Relaxed point defects in In2SiSe4 (I222)

Each is one defect in a periodic cell, named by the atoms that it adds and removes. Nearby atoms may have rearranged, and its site needn't be the most stable one. Unless it was free, the lattice is the bulk crystal's, which may come from another functional.

Si in place of one Se atom (In16Se31Si9, charge +1, atomic moments summing to 0.6 μB), relaxed in r2SCAN+rVV10:
56
Lattice="0 0 -12.868 7.9735 -7.8505 -6.434 -7.9735 -7.8505 -6.434" pbc="T T T"
Si 0.091 -11.801 -22.481
In 3.978 -11.683 -22.311
Se -1.253 -10.489 -21.145
Se 1.37 -13.053 -21.03
In -0.01 -11.749 -19.254
Si 3.976 -7.892 -19.302
Si -4.361 -8.302 -19.205
In -0.333 -7.828 -19.133
Se 5.321 -9.158 -17.952
Se 2.669 -6.582 -17.962
Si -6.314 -7.935 -17.86
Se -2.846 -9.185 -17.717
Se -1.286 -13.078 -17.42
Se 1.26 -10.422 -17.408
In 3.999 -11.702 -16.169
In 4.04 -7.804 -16.116
Si -0.007 -11.766 -16.046
In -3.82 -11.664 -15.973
In -4.454 -7.769 -15.95
Se 1.252 -5.245 -14.784
Se -1.27 -2.528 -14.763
Se 1.302 -13.121 -14.692
Se -1.235 -10.448 -14.611
Se 2.755 -9.132 -14.274
Se -2.747 -6.591 -14.323
Se 5.319 -6.497 -14.284
Se -5.12 -9.352 -13.937
In 0.089 -7.785 -13.005
In 0.093 -3.826 -12.972
Si 4.029 -7.795 -12.895
In 0.043 -11.798 -12.808
Si -3.856 -7.854 -12.759
In -7.812 -7.822 -12.806
Se 5.28 -9.102 -11.481
Se 2.732 -6.446 -11.547
Se -5.173 -6.505 -11.416
Se -2.457 -8.961 -11.312
Se -1.184 -5.029 -11.092
Se 1.527 -2.539 -11.135
Se -1.124 -13.196 -10.975
Se 1.389 -10.513 -11.012
In -3.81 -11.816 -9.822
In 3.953 -7.773 -9.695
Si 0.039 -3.755 -9.649
In -3.959 -7.816 -9.525
Se 1.258 -5.144 -8.328
Se -1.195 -2.384 -8.332
Se -5.194 -9.586 -8.058
Se 2.688 -9.126 -7.877
Se 5.306 -6.547 -7.791
Se -3.265 -6.537 -7.38
In 7.929 -7.807 -7.249
In -0.014 -3.833 -6.49
Se -1.34 -5.142 -4.669
Se 1.316 -2.596 -4.649
Si 0.01 -3.898 -3.303

Si in place of one Se atom (In16Se31Si9, charge -1, atomic moments summing to 0.5 μB), relaxed in r2SCAN+rVV10:
56
Lattice="0 0 -12.868 7.9735 -7.8505 -6.434 -7.9735 -7.8505 -6.434" pbc="T T T"
Se 1.237 -12.969 -21.083
Se -1.41 -10.43 -21.049
Si 4.035 -7.859 -19.295
In -0.037 -11.683 -19.229
In -0.158 -7.829 -19.208
In -7.797 -7.96 -19
Se 5.364 -9.137 -17.905
Se -2.852 -8.938 -17.852
Se 2.745 -6.564 -17.896
Se -1.304 -13.052 -17.424
Se 1.183 -10.345 -17.377
In 4.035 -7.876 -16.058
In -4.442 -7.618 -16.128
Si 0.037 -11.812 -16.011
In -3.814 -11.634 -15.91
Se 1.445 -13.238 -14.928
Se 1.252 -5.286 -14.769
Se -1.311 -2.643 -14.725
Se -1.107 -10.775 -14.356
Se -2.752 -6.602 -14.34
Se -5.336 -9.205 -14.222
Se 2.752 -9.232 -14.242
Se 5.248 -6.548 -14.197
In -0.085 -8.051 -13.023
Si -3.985 -7.881 -12.927
In -0.044 -4.011 -12.925
Si 3.97 -7.886 -12.829
In -7.941 -7.828 -12.807
In 0.615 -12.228 -12.657
Se -2.729 -9.201 -11.519
Se 5.247 -9.215 -11.45
Se 2.684 -6.583 -11.458
Se -5.25 -6.53 -11.546
Se 1.337 -2.699 -11.128
Se -1.339 -13.011 -10.991
Se -1.241 -5.308 -11.036
Se 1.164 -10.298 -10.913
In 3.757 -11.882 -10.051
In -4.004 -7.862 -9.694
In -3.941 -3.97 -9.746
Si 0.037 -3.95 -9.692
Si -0.114 -11.693 -9.591
In 3.977 -7.87 -9.613
Se 1.325 -5.232 -8.289
Se -1.229 -2.589 -8.336
Se -5.282 -9.158 -7.858
Se -2.715 -6.498 -7.903
Se 2.739 -9.196 -7.756
Se 5.331 -6.572 -7.813
Si -4.112 -7.695 -6.463
In 0.042 -3.894 -6.48
Si -5.55 -6.313 -5.185
Se -1.286 -5.211 -4.675
Se 1.287 -2.6 -4.611
Si -0.019 -3.924 -3.247
In 3.968 -3.934 -3.246

Se in place of one In atom (In15Se33Si8, charge +1), relaxed in r2SCAN+rVV10:
56
Lattice="0 0 -12.868 7.9735 -7.8505 -6.434 -7.9735 -7.8505 -6.434" pbc="T T T"
Si 0.092 -11.85 -22.56
Se -1.263 -10.526 -21.274
Se 1.343 -13.109 -21.13
In -0.038 -11.783 -19.363
Si -4.162 -7.978 -19.379
Se -2.798 -9.189 -17.994
Se 2.771 -6.532 -17.989
Se 5.515 -8.985 -17.852
Se -5.529 -6.716 -17.893
Se -7.94 -7.827 -17.658
Se 1.217 -10.397 -17.552
Se -1.3 -13.081 -17.517
Si 0.008 -11.769 -16.154
In 3.885 -11.741 -16.141
In -3.983 -7.904 -16.09
In 3.964 -7.791 -16.067
In -3.896 -11.82 -15.992
In -3.868 -3.926 -16.043
In 3.907 -3.896 -16.029
Se 1.344 -13.12 -14.861
Se -1.303 -2.548 -14.862
Se -1.25 -10.499 -14.703
Se 1.265 -5.188 -14.7
Se 2.707 -9.164 -14.277
Se -2.691 -6.544 -14.317
Se -5.224 -9.215 -14.24
Se 5.218 -6.474 -14.227
In 0.135 -11.88 -12.974
In -0.1 -3.792 -12.968
Si 3.973 -7.852 -12.861
Si -3.965 -7.837 -12.887
In 0.01 -7.838 -12.862
Se -5.277 -6.497 -11.559
Se 5.288 -9.176 -11.524
Se -2.681 -9.099 -11.466
Se 2.681 -6.583 -11.446
Se -1.156 -13.269 -11.128
Se 1.315 -10.537 -11.108
Se -1.294 -5.161 -11.118
Se 1.19 -2.442 -11.108
In -4.078 -7.821 -9.678
Si -0.079 -3.853 -9.689
In 4.075 -7.858 -9.649
Se 1.25 -5.184 -8.386
Se -1.354 -2.59 -8.279
Se -5.394 -9.241 -7.931
Se 5.413 -6.488 -7.887
Se 2.925 -9.225 -7.738
Se -2.922 -6.5 -7.747
In 0.02 -7.86 -6.457
Si 4.162 -7.755 -6.477
In -0.009 -3.933 -6.495
In 0.001 -0.01 -6.523
Se -1.231 -5.31 -4.659
Se 1.303 -2.64 -4.68
Si 0.003 -3.929 -3.289

Se in place of one In atom (In15Se33Si8, charge +3), relaxed in r2SCAN+rVV10:
56
Lattice="0 0 -12.868 7.9735 -7.8505 -6.434 -7.9735 -7.8505 -6.434" pbc="T T T"
Si 0.009 -11.813 -22.488
Se -1.227 -10.427 -21.168
Se 1.26 -13.149 -21.134
In 0.006 -11.777 -19.307
In 7.966 -7.852 -19.276
In 0.007 -7.842 -19.285
Se -2.725 -9.195 -17.942
Se 5.284 -9.121 -17.888
Se -5.27 -6.515 -17.936
Se 2.676 -6.508 -17.909
Se 1.269 -10.401 -17.485
Se -1.226 -13.127 -17.445
Si 0.014 -11.737 -16.132
In -4.022 -7.884 -16.108
In 3.958 -7.819 -16.062
Si -0.019 -3.931 -16.071
Se 1.403 -12.87 -14.661
Se -1.368 -10.555 -14.713
Se 1.291 -5.221 -14.689
Se -1.36 -2.64 -14.711
Se -5.303 -9.196 -14.26
Se -2.694 -6.588 -14.283
Se 2.708 -9.188 -14.238
Se 5.255 -6.515 -14.224
Se -0.032 -11.772 -12.879
Si -4 -7.879 -12.882
In -0.003 -7.881 -12.867
In -0.052 -3.936 -12.868
Si 3.985 -7.859 -12.85
Se -2.716 -9.2 -11.493
Se 5.296 -9.159 -11.46
Se 2.672 -6.567 -11.463
Se -5.273 -6.532 -11.518
Se 1.405 -10.678 -11.087
Se 1.292 -2.642 -11.051
Se -1.375 -12.986 -11.043
Se -1.348 -5.231 -11.02
In -3.993 -7.847 -9.675
Si -0.018 -3.929 -9.661
In 3.991 -7.851 -9.624
In -3.872 -3.891 -9.566
In 3.903 -3.94 -9.593
Se 1.268 -5.238 -8.264
Se -1.315 -2.597 -8.283
Se 2.71 -9.169 -7.786
Se -5.302 -9.143 -7.836
Se -2.679 -6.549 -7.84
Se 5.272 -6.505 -7.806
Si -3.989 -7.849 -6.452
In -0.004 -0.017 -6.457
Si 3.981 -7.824 -6.421
In -0.036 -3.924 -6.432
Se -1.311 -5.265 -4.586
Se 1.265 -2.614 -4.596
In -3.87 -3.973 -3.359
In 3.905 -3.914 -3.276

Se in place of one In atom (In15Se33Si8, charge -1), loosely relaxed in r2SCAN+rVV10:
56
Lattice="0 0 -12.868 7.9735 -7.8505 -6.434 -7.9735 -7.8505 -6.434" pbc="T T T"
Se 1.263 -13.108 -21.171
Se -1.282 -10.469 -21.126
In 0.034 -11.772 -19.303
Si 4.031 -7.84 -19.284
Si -3.85 -7.859 -19.221
Se 2.702 -6.47 -17.98
Se -5.33 -6.703 -17.875
Se -2.579 -9.152 -17.808
Se 5.309 -9.061 -17.817
Se 1.328 -10.442 -17.489
Se -1.222 -13.074 -17.442
In 4.062 -11.653 -16.207
Si 0.082 -11.759 -16.065
In 3.931 -7.768 -16.085
Si -0.281 -4.015 -16.106
In -3.997 -7.949 -15.999
Se -1.983 -2.925 -14.999
Se 1.36 -13.072 -14.696
Se -1.188 -10.421 -14.69
Se 1.1 -5.146 -14.657
Se 2.571 -9.029 -14.272
Se -2.776 -6.521 -14.201
Se 5.171 -6.415 -14.236
Se -5.234 -9.226 -14.102
In -0.029 -11.885 -12.878
Si 3.887 -7.758 -12.885
In -0.048 -7.651 -12.856
Si -3.976 -7.85 -12.772
In 7.892 -7.876 -12.818
In 0.41 -3.457 -12.794
Se 5.162 -9.152 -11.591
Se -2.632 -9.104 -11.396
Se -5.282 -6.551 -11.401
Se 2.667 -6.484 -11.416
Se -1.134 -4.919 -11.192
Se 1.231 -10.477 -11.053
Se -1.334 -13.114 -11.024
Se 1.627 -2.544 -10.726
In 3.672 -12.026 -10.089
Si -0.056 -11.796 -9.666
In -4.035 -11.725 -9.662
In 3.983 -7.902 -9.65
In -3.914 -7.778 -9.567
Si 0.128 -3.851 -9.615
In 4.076 -4.033 -9.432
Se 1.263 -5.294 -8.221
Se -1.226 -2.58 -8.244
Se 5.284 -6.565 -7.852
Se 2.764 -9.218 -7.772
Se -5.031 -9.216 -7.74
Se -2.655 -6.453 -7.735
In 0.097 -7.868 -6.461
In -0.024 -3.97 -6.404
Se -1.274 -5.477 -4.685
Se 1.005 -2.568 -4.488
Se -0.363 -1.415 -1.213

Se in place of one In atom (In15Se33Si8, charge -3), loosely relaxed in r2SCAN+rVV10:
56
Lattice="0 0 -12.868 7.9735 -7.8505 -6.434 -7.9735 -7.8505 -6.434" pbc="T T T"
Si 0.107 -11.852 -22.542
Se -1.24 -10.556 -21.209
Se 1.351 -13.115 -21.068
In -0.03 -11.825 -19.295
Si -4.141 -8.21 -19.31
Si 3.872 -7.876 -19.306
In -0.27 -7.961 -19.227
Se -6.1 -7.325 -18.402
Se 5.1 -9.202 -17.89
Se 2.556 -6.569 -17.93
Se -2.8 -9.198 -17.774
Se 1.282 -10.43 -17.528
Se -1.286 -13.058 -17.407
In -4.211 -7.203 -16.202
Si 0.045 -11.719 -16.085
In 3.86 -7.853 -16.092
Si -0.129 -3.876 -16.016
In -3.853 -11.64 -15.867
Se -1.687 -2.664 -14.924
Se 1.35 -13.05 -14.78
Se -1.147 -10.373 -14.66
Se 1.216 -4.871 -14.469
Se 5.266 -6.538 -14.342
Se 2.608 -9.068 -14.199
Se -5.115 -9.028 -14.192
Se -2.553 -6.366 -14.083
In 0.081 -11.847 -12.891
In -7.739 -7.999 -12.89
Si 3.978 -7.768 -12.885
Si -3.815 -7.76 -12.848
In -0.001 -7.366 -12.826
In 0.121 -3.002 -12.818
Se -2.467 -9.056 -11.478
Se 5.233 -9.113 -11.523
Se 2.829 -6.363 -11.483
Se -5.171 -6.556 -11.386
Se -1.242 -4.819 -11.253
Se 1.339 -10.507 -11.058
Se -1.097 -13.24 -11.042
Se 1.622 -2.699 -10.64
In -3.788 -11.895 -9.902
In 3.992 -7.813 -9.65
In -3.953 -3.903 -9.736
In -3.837 -7.903 -9.609
Si 0.066 -3.944 -9.613
Se 1.06 -5.501 -8.243
Se -1.244 -2.633 -8.206
Se -4.785 -9.701 -8.037
Se 2.646 -9.181 -7.884
Se 5.162 -6.523 -7.749
Se -2.935 -6.555 -7.582
In -0.049 -4.065 -6.398
Se 1.202 -2.661 -4.615
Se -1.227 -5.396 -4.511
In -3.981 -4.055 -3.326
Se 0.2 -0.479 -0.553

Se in place of one In atom (In15Se33Si8, charge -5), loosely relaxed in r2SCAN+rVV10:
56
Lattice="0 0 -12.868 7.9735 -7.8505 -6.434 -7.9735 -7.8505 -6.434" pbc="T T T"
Se -0.818 -13.59 -23.246
Si 0.328 -11.832 -22.382
Se -1.111 -10.468 -21.186
Se 1.531 -13.016 -20.803
Se 2.68 -9.555 -20.362
In 0.016 -11.648 -19.152
Se -2.604 -9.189 -18.019
Se 5.346 -8.763 -18.004
Se -5.206 -6.638 -17.764
Se -1.065 -13.118 -17.309
Se 1.114 -10.187 -17.294
In 3.825 -11.338 -16.132
In 4.061 -6.978 -16.122
In -3.844 -4.241 -16.096
Si 0.094 -3.966 -16.114
In -3.875 -8.136 -16.049
Si 0.042 -11.683 -15.834
Se -1.205 -2.595 -14.821
Se -1.589 -10.576 -14.721
Se 1.349 -5.231 -14.695
Se 1.574 -12.756 -14.638
Se 2.821 -8.967 -14.424
Se -2.596 -6.655 -14.298
Se -5.225 -9.187 -14.114
Se 5.475 -6.431 -13.66
In -0.244 -14.934 -13.223
In 0.146 -8.607 -12.948
In 0.032 -3.855 -12.934
Si 4.022 -7.902 -12.823
Si -3.946 -7.766 -12.82
In 7.842 -7.811 -12.631
Se -1.519 -12.341 -12.404
Se 5.147 -9.417 -11.504
Se 2.494 -6.78 -11.481
Se -5.236 -6.344 -11.544
Se -2.698 -8.912 -11.293
Se -1.365 -5.087 -11.146
Se 1.184 -2.444 -11.098
Se 1.579 -10.695 -11.016
In -3.581 -11.896 -10.392
In 3.262 -8.634 -9.813
Si -0.1 -3.777 -9.765
In 4.117 -4.329 -9.721
In -4.159 -7.585 -9.574
Se 4.976 -6.97 -8.426
Se 1.159 -5.16 -8.43
Se -1.301 -2.472 -8.292
Se -5.225 -9.11 -7.797
Se -2.784 -6.359 -7.747
In 0.126 -7.836 -6.611
Si 3.914 -7.825 -6.586
In -0.016 -3.877 -6.513
Si -3.953 -7.814 -6.405
Se 2.47 -6.37 -5.655
Se 1.348 -2.663 -4.661
Se -1.159 -5.321 -4.65

Se in place of one In atom (In15Se33Si8, charge +2, atomic moments summing to 0.7 μB), relaxed in r2SCAN+rVV10:
56
Lattice="0 0 -12.868 7.9735 -7.8505 -6.434 -7.9735 -7.8505 -6.434" pbc="T T T"
Si 0.008 -11.814 -22.488
Se -1.221 -10.42 -21.169
Se 1.249 -13.154 -21.13
In -0.003 -11.777 -19.308
In 0.009 -7.845 -19.285
Se -2.726 -9.195 -17.941
Se 5.278 -9.13 -17.892
Se -5.259 -6.513 -17.936
Se 2.684 -6.513 -17.908
Se 1.259 -10.401 -17.488
Se -1.223 -13.136 -17.447
Si 0.006 -11.737 -16.135
In -4.012 -7.879 -16.108
In 3.964 -7.822 -16.062
Si -0.016 -3.931 -16.075
Se 1.38 -12.878 -14.664
Se -1.373 -10.542 -14.732
Se 1.283 -5.228 -14.69
Se -1.339 -2.63 -14.709
Se -5.291 -9.192 -14.264
Se -2.697 -6.579 -14.276
Se 2.721 -9.191 -14.237
Se 5.252 -6.513 -14.225
Se -0.051 -11.766 -12.879
Si -4 -7.874 -12.881
In -0.002 -7.872 -12.877
In -0.042 -3.933 -12.868
Si 3.986 -7.857 -12.849
In -0.005 -0.007 -12.842
Se -2.726 -9.2 -11.494
Se 5.285 -9.161 -11.461
Se 2.674 -6.56 -11.467
Se -5.268 -6.527 -11.512
Se 1.393 -10.672 -11.081
Se -1.369 -12.999 -11.032
Se -1.33 -5.238 -11.023
Se 1.284 -2.632 -11.047
In -3.994 -7.848 -9.673
Si -0.015 -3.928 -9.658
In 3.986 -7.851 -9.627
In -3.878 -3.896 -9.592
In 3.907 -3.946 -9.615
Se 1.27 -5.239 -8.268
Se -1.307 -2.599 -8.28
Se 2.712 -9.176 -7.793
Se -5.298 -9.148 -7.834
Se -2.688 -6.547 -7.838
Se 5.258 -6.507 -7.804
Si -3.988 -7.851 -6.451
In 0.002 -0.014 -6.452
Si 3.977 -7.832 -6.422
In -0.027 -3.925 -6.433
Se -1.303 -5.262 -4.589
Se 1.268 -2.615 -4.594
In -3.877 -3.968 -3.315
In 3.907 -3.91 -3.255

Se in place of one In atom (In15Se33Si8, charge -2, atomic moments summing to 0.6 μB), loosely relaxed in r2SCAN+rVV10:
56
Lattice="0 0 -12.868 7.9735 -7.8505 -6.434 -7.9735 -7.8505 -6.434" pbc="T T T"
Si 0.121 -11.84 -22.565
Se -1.216 -10.537 -21.231
Se 1.367 -13.11 -21.096
In -0.025 -11.827 -19.319
Si -4.098 -8.138 -19.323
In -0.162 -7.934 -19.286
Si 3.897 -7.888 -19.318
Se -6.043 -7.225 -18.38
Se 2.58 -6.554 -17.965
Se 5.106 -9.205 -17.885
Se -2.83 -9.031 -17.675
Se 1.27 -10.429 -17.545
Se -1.33 -13.019 -17.441
In 3.998 -11.74 -16.184
Si 0.022 -11.709 -16.104
In 3.85 -7.847 -16.105
In -4.364 -7.429 -16.074
Si -0.103 -3.866 -16.019
In -3.857 -11.725 -15.797
Se -1.66 -2.648 -14.91
Se 1.334 -13.051 -14.816
Se -1.158 -10.369 -14.663
Se 1.249 -4.852 -14.473
Se 5.263 -6.548 -14.343
Se 2.574 -9.064 -14.224
Se -2.658 -6.443 -14.186
Se -5.171 -9.116 -14.129
In 0.099 -11.841 -12.909
Si 3.954 -7.779 -12.905
In 0.018 -7.369 -12.885
Si -3.859 -7.789 -12.818
In 0.152 -3.023 -12.806
Se 5.202 -9.134 -11.539
Se -2.474 -9.049 -11.474
Se 2.797 -6.386 -11.497
Se -5.197 -6.568 -11.378
Se -1.224 -4.823 -11.265
Se -1.103 -13.217 -11.058
Se 1.372 -10.508 -11.075
Se 1.654 -2.714 -10.636
In -3.766 -11.886 -9.896
In 3.965 -7.823 -9.665
In -3.844 -7.895 -9.601
Si 0.073 -3.942 -9.616
Se 1.098 -5.48 -8.24
Se -1.245 -2.651 -8.206
Se -4.76 -9.679 -7.976
Se 2.65 -9.195 -7.884
Se 5.21 -6.574 -7.783
Se -2.913 -6.509 -7.609
In -0.029 -4.055 -6.39
In 0.105 -0.138 -6.393
Se 1.211 -2.629 -4.61
Se -1.183 -5.406 -4.495
In -3.933 -4.073 -3.354
Se 0.207 -0.451 -0.418

Se in place of one In atom (In15Se33Si8, charge -4, atomic moments summing to 0.6 μB), loosely relaxed in r2SCAN+rVV10:
56
Lattice="0 0 -12.868 7.9735 -7.8505 -6.434 -7.9735 -7.8505 -6.434" pbc="T T T"
Se -0.806 -13.552 -23.313
Si 0.346 -11.82 -22.399
Se -1.098 -10.465 -21.203
Se 1.544 -13.007 -20.818
Se 2.694 -9.54 -20.318
In 0.003 -11.682 -19.174
Se -2.612 -9.189 -18.022
Se 5.355 -8.7 -17.895
Se -5.198 -6.637 -17.736
Se -1.109 -13.148 -17.346
Se 1.088 -10.224 -17.314
In 3.829 -11.4 -16.134
In 4.07 -7.054 -16.125
In -3.834 -4.234 -16.106
Si 0.098 -3.954 -16.093
In -3.86 -8.131 -16.033
Si 0.021 -11.72 -15.868
Se -1.612 -10.598 -14.757
Se -1.197 -2.578 -14.802
Se 1.561 -12.78 -14.66
Se 1.343 -5.236 -14.685
Se 2.807 -8.91 -14.518
Se -2.595 -6.66 -14.271
Se -5.214 -9.212 -14.104
Se 5.41 -6.417 -13.819
In -0.17 -14.912 -13.234
In 0.083 -8.638 -12.934
Si 3.99 -7.88 -12.856
In 0.041 -3.858 -12.918
Si -3.959 -7.778 -12.812
In 7.899 -7.824 -12.712
Se -1.493 -12.261 -12.483
Se 5.132 -9.375 -11.545
Se 2.487 -6.782 -11.493
Se -5.267 -6.372 -11.541
Se -2.708 -8.902 -11.257
Se -1.358 -5.109 -11.132
Se 1.226 -2.481 -11.074
Se 1.618 -10.65 -10.988
In -3.52 -11.835 -10.494
In 3.293 -8.61 -9.786
Si -0.071 -3.819 -9.754
In 4.058 -4.299 -9.747
In -4.179 -7.565 -9.551
Se 4.944 -6.932 -8.363
Se 1.177 -5.206 -8.4
Se -1.28 -2.517 -8.283
Se -5.264 -9.079 -7.78
Se -2.773 -6.361 -7.738
In 0.064 -7.856 -6.575
Si 3.913 -7.82 -6.534
In 0.003 -3.9 -6.496
Si -3.963 -7.805 -6.398
Se 2.498 -6.393 -5.471
Se 1.349 -2.655 -4.654
Se -1.156 -5.308 -4.628

Se in place of one Si atom (In16Se33Si7, charge +2), relaxed in r2SCAN+rVV10:
56
Lattice="0 0 -12.868 7.9735 -7.8505 -6.434 -7.9735 -7.8505 -6.434" pbc="T T T"
Si -0.053 -11.712 -22.462
Se 1.385 -12.935 -21.09
Se -1.469 -10.65 -21.012
Si 4.034 -8.081 -19.319
In 0.024 -11.79 -19.179
Se -5.057 -8.114 -19.228
In 7.747 -7.933 -19.084
Se -3.028 -8.984 -18.206
Se 5.314 -9.492 -18.052
Se 2.682 -6.913 -17.917
Se 1.223 -10.346 -17.414
Se -1.124 -13.204 -17.332
In -3.779 -7.291 -16.404
In -4.024 -11.498 -16.262
In 4.008 -8.312 -16.144
In 3.97 -4.126 -16.14
Si 0.087 -11.741 -16.028
In -3.962 -3.919 -15.137
Se -1.394 -2.765 -14.878
Se -1.311 -10.528 -14.673
Se -5.234 -8.76 -14.713
Se 1.338 -5.24 -14.709
Se 1.43 -13.031 -14.572
Se 5.216 -6.795 -14.414
Se -2.657 -6.24 -14.265
Se 2.872 -9.638 -14.129
Si -4.105 -7.67 -13.045
Si 4.082 -8.051 -12.883
In -0.029 -3.983 -12.898
In -0.045 -11.758 -12.79
In -0.156 -7.861 -12.759
Se -2.866 -9.055 -11.72
Se 2.761 -6.691 -11.602
Se -5.371 -6.403 -11.646
Se 5.413 -9.266 -11.468
Se -1.361 -5.316 -11.147
Se -1.171 -13.203 -10.959
Se 0.988 -10.204 -10.962
Se 1.043 -2.561 -10.983
In -4.017 -7.647 -9.776
In 4.095 -7.857 -9.726
Si -0.141 -4.058 -9.68
Se 1.371 -5.28 -8.435
Se -5.42 -9.312 -8.322
Se -2.541 -6.273 -8.185
Se -1.391 -2.805 -8.14
Se 2.783 -9.397 -7.976
Se 5.229 -6.635 -7.766
In -3.89 -4.292 -7.2
In -0.333 -7.935 -6.74
In 0.257 -4.045 -6.497
In 0.037 -0.041 -6.423
Se -1.035 -5.449 -4.729
Se -4.689 -5.027 -4.64
Se 1.315 -2.615 -4.629
Si 0.069 -4.054 -3.322

Se in place of one Si atom (In16Se33Si7, charge -2), relaxed in r2SCAN+rVV10:
56
Lattice="0 0 -12.868 7.9735 -7.8505 -6.434 -7.9735 -7.8505 -6.434" pbc="T T T"
In 3.933 -11.799 -22.504
Si -0.044 -11.784 -22.446
Se -1.419 -10.518 -21.105
Se 1.226 -13.045 -21.006
Si 3.971 -7.857 -19.286
In -0.074 -11.729 -19.214
Se -4.724 -8.357 -19.195
In -7.808 -7.782 -18.823
Se 5.277 -9.169 -17.917
Se 2.649 -6.607 -17.888
Se -2.862 -9.308 -17.839
Se -5.407 -6.124 -17.537
Se -1.265 -13.142 -17.378
Se 1.203 -10.417 -17.405
In -3.947 -11.739 -16.074
In 3.95 -7.922 -16.071
In -4.075 -7.744 -16.119
Si 0.023 -11.798 -16.024
Se 1.257 -5.27 -14.767
Se -1.219 -2.545 -14.738
Se 1.322 -13.105 -14.646
Se -1.284 -10.501 -14.64
Se -2.668 -6.558 -14.262
Se 5.247 -6.568 -14.257
Se -5.25 -9.16 -14.237
Se 2.734 -9.242 -14.2
Si -3.939 -7.87 -12.86
In -0.037 -7.843 -12.893
In 0.049 -3.879 -12.917
In 0.056 -11.785 -12.816
Si 3.993 -7.877 -12.848
In -7.854 -7.85 -12.775
Se -2.612 -9.192 -11.548
Se 5.267 -9.192 -11.464
Se -5.194 -6.584 -11.452
Se 2.734 -6.541 -11.465
Se -1.246 -5.246 -11.147
Se -1.288 -13.098 -11.007
Se 1.314 -2.656 -10.985
Se 1.198 -10.402 -10.937
Si -0.009 -3.992 -9.666
In 4.023 -7.857 -9.616
In -3.729 -7.839 -9.579
In -3.847 -4.085 -9.544
Se -5.275 -9.517 -8.353
Se 1.279 -5.264 -8.257
Se -1.264 -2.587 -8.33
Se -2.498 -6.255 -8.086
Se 2.677 -9.136 -7.808
Se 5.293 -6.556 -7.769
In -0.432 -7.783 -6.643
In -0.083 -3.967 -6.479
Se 1.276 -2.668 -4.696
Se -1.361 -5.219 -4.598
In 3.956 -4.038 -3.313
Si -0.021 -3.918 -3.251

Se in place of one Si atom (In16Se33Si7, charge -4), relaxed in r2SCAN+rVV10:
56
Lattice="0 0 -12.868 7.9735 -7.8505 -6.434 -7.9735 -7.8505 -6.434" pbc="T T T"
Si 0.037 -11.838 -22.401
Se -1.368 -10.575 -21.081
Se 1.317 -13.056 -20.935
Se -5.245 -7.883 -19.313
In -0.588 -7.889 -19.292
Si 3.846 -7.867 -19.269
In -0.058 -11.771 -19.167
Se 5.127 -9.221 -17.924
Se 2.54 -6.627 -17.853
Se -2.439 -9.403 -17.574
Se 1.296 -10.503 -17.378
Se -5.247 -6.044 -17.447
Se -1.268 -13.165 -17.34
In -3.846 -7.779 -16.264
In -3.852 -11.561 -16.246
In 3.852 -7.968 -16.068
In 4.043 -4.011 -16.109
Si 0.011 -11.786 -15.994
Se 1.245 -5.281 -14.799
Se -1.149 -2.492 -14.783
Se 1.287 -13.167 -14.672
Se -1.243 -10.524 -14.527
Se -5.192 -9.101 -14.298
Se 5.2 -6.6 -14.287
Se -2.634 -6.529 -14.207
Se 2.713 -9.29 -14.149
In -7.748 -7.897 -12.857
Si -3.91 -7.867 -12.856
In -0.11 -7.841 -12.88
In 0.125 -3.822 -12.947
In 0.112 -11.844 -12.762
Si 3.955 -7.87 -12.84
Se -2.607 -9.187 -11.513
Se 2.677 -6.47 -11.54
Se 5.211 -9.111 -11.382
Se -5.204 -6.646 -11.411
Se -1.231 -5.18 -11.205
Se 1.283 -2.521 -11.019
Se -1.14 -13.222 -10.941
Se 1.248 -10.429 -10.891
Si 0.013 -3.933 -9.718
In 3.838 -7.755 -9.605
In -3.833 -7.955 -9.456
In -3.843 -4.186 -9.478
Se -1.28 -2.583 -8.353
Se -5.226 -9.709 -8.284
Se 1.298 -5.229 -8.344
Se -2.424 -6.34 -8.145
Se 2.572 -9.135 -7.819
Se 5.086 -6.472 -7.746
In -0.068 -4.003 -6.542
In 7.937 -7.836 -6.432
Se 1.316 -2.697 -4.789
Se -1.366 -5.178 -4.615
Si 0.03 -3.893 -3.307
In -3.952 -3.89 -3.192

Se in place of one Si atom (In16Se33Si7, charge +3, atomic moments summing to 0.7 μB), relaxed in r2SCAN+rVV10:
56
Lattice="0 0 -12.868 7.9735 -7.8505 -6.434 -7.9735 -7.8505 -6.434" pbc="T T T"
Se 1.372 -12.919 -21.09
Se -1.46 -10.582 -21.054
Si 4.057 -8.077 -19.329
In -0.022 -11.772 -19.201
Se -4.946 -8.205 -19.237
In 7.772 -7.878 -19.023
Se -3.013 -9.108 -18.125
Se 5.352 -9.461 -18.047
Se 2.669 -6.926 -17.945
Se -1.208 -13.157 -17.355
Se 1.179 -10.329 -17.431
In -3.797 -7.282 -16.396
In -4.081 -11.45 -16.176
In 4 -8.306 -16.156
Si 0.066 -4.081 -16.19
In 3.974 -4.173 -16.079
Si 0.037 -11.728 -16.048
In -3.979 -3.922 -15.129
Se -1.409 -2.786 -14.897
Se -1.377 -10.525 -14.69
Se -5.252 -8.764 -14.717
Se 1.317 -5.285 -14.708
Se 1.395 -13.008 -14.586
Se 5.228 -6.794 -14.428
Se -2.678 -6.229 -14.256
Se 2.868 -9.624 -14.137
Si -4.114 -7.676 -13.043
Si 4.093 -8.041 -12.886
In -0.038 -3.983 -12.914
In -0.083 -11.74 -12.807
In -0.14 -7.848 -12.738
Se -2.857 -9.061 -11.734
Se 2.798 -6.674 -11.589
Se -5.384 -6.416 -11.64
Se 5.427 -9.28 -11.492
Se -1.353 -5.302 -11.131
Se -1.205 -13.171 -10.958
Se 1.016 -10.211 -10.996
Se 1.097 -2.588 -11.012
In -3.987 -7.644 -9.799
In 4.141 -7.87 -9.731
Si -0.102 -4.065 -9.683
Si -0.045 -11.689 -9.614
Se 1.414 -5.307 -8.441
Se -5.363 -9.358 -8.345
Se -2.554 -6.267 -8.154
Se -1.34 -2.801 -8.151
Se 2.807 -9.394 -7.985
Se 5.271 -6.635 -7.766
In -3.907 -4.249 -7.197
In -0.443 -7.931 -6.632
In 0.296 -4.041 -6.503
In 0.018 -0.044 -6.438
Se -1.044 -5.445 -4.762
Se -4.705 -5.038 -4.638
Se 1.34 -2.645 -4.604
